Relaxed structures: In0.5Al0.0625Ga0.4375As/Al0.625Ga0.375As0.3125Sb0.6875 on InP(001)

Each layer is strained to the substrate's lattice, and an alloy is one quasirandom cell.

A superlattice of the two layers (Al16As30Ga18In14Sb18), relaxed in r2SCAN:
96
Lattice="8.3226 0 0 0 8.3226 0 0 0 35.818" pbc="T T T"
In 0.022 0.039 0.721
In 0.019 4.124 0.702
Ga 4.138 4.169 0.788
In 4.147 8.315 0.854
As 6.155 4.149 2.154
As 2.164 4.235 2.238
As 6.284 0.02 2.304
As 2.047 8.237 2.377
Ga 2.095 6.194 3.737
In 2.108 2.116 3.787
In 6.207 2.132 3.8
In 6.231 6.199 3.763
As 0.113 6.128 5.173
As 4.052 6.237 5.238
As 0.001 2.191 5.3
As 4.152 2.077 5.393
Ga 0.041 4.197 6.667
Ga 4.129 4.198 6.654
In 0.032 8.286 6.67
Ga 4.118 8.279 6.667
As 6.241 4.273 7.95
As 2.091 4.168 8.058
As 6.127 8.216 8.06
As 2.187 0.003 8.166
Ga 2.121 6.21 9.449
Al 6.207 6.207 9.44
Ga 2.125 2.123 9.463
In 6.207 2.12 9.455
As 0.002 6.238 10.707
As 0.114 2.081 10.839
As 4.163 6.129 10.836
As 4.053 2.195 10.96
In 0.041 4.208 12.341
In 0.056 8.271 12.334
In 4.121 8.283 12.331
Ga 4.115 4.208 12.363
As 6.143 4.174 13.731
As 6.247 8.317 13.807
As 2.176 4.285 13.871
As 2.093 8.198 13.957
In 2.104 2.103 15.324
In 6.22 2.104 15.307
In 6.207 6.225 15.338
Ga 2.124 6.219 15.394
As 8.317 2.101 16.847
As 0.085 6.22 16.778
As 4.168 2.076 16.906
As 4.086 6.242 16.89
Al 0.02 8.307 18.12
Ga 4.16 4.145 18.237
Ga 0.004 4.179 18.167
Ga 4.145 0.012 18.26
Sb 2.05 4.132 19.748
Sb 2.036 0.024 19.791
Sb 6.288 0.004 19.755
Sb 6.275 4.157 19.769
Al 2.058 6.214 21.295
Al 6.266 6.247 21.334
Al 1.964 2.105 21.392
Al 6.372 2.076 21.385
Sb 4.16 2.097 22.831
As 0.015 2.106 22.888
Sb 0.02 6.223 22.925
Sb 4.143 6.221 22.857
Al 0.103 0.12 24.339
Al 4.049 0.005 24.384
Al 0.006 4.048 24.425
Ga 4.16 4.151 24.434
As 2.075 0.039 25.815
Sb 6.241 0.026 25.809
As 2.091 4.126 25.797
As 6.234 4.113 25.794
Ga 2.074 6.232 27.128
Al 2.171 2.093 27.216
Ga 6.249 6.13 27.191
Al 6.135 2.183 27.307
Sb 0.015 2.103 28.726
As 4.13 2.105 28.707
Sb 0.014 6.223 28.725
Sb 4.147 6.223 28.723
Ga 4.162 0.121 30.164
Ga 4.131 4.045 30.205
Al 8.313 0.007 30.278
Ga 0.028 4.16 30.289
Sb 2.116 0.05 31.797
Sb 6.197 0.061 31.814
Sb 2.098 4.114 31.826
Sb 6.225 4.106 31.778
Al 2.149 6.247 33.315
Al 6.172 6.229 33.294
Al 1.989 2.078 33.468
Al 6.323 2.099 33.485
Sb 8.318 6.252 34.773
As 0.008 2.074 34.89
Sb 4.141 2.151 34.978
Sb 4.167 6.173 34.959
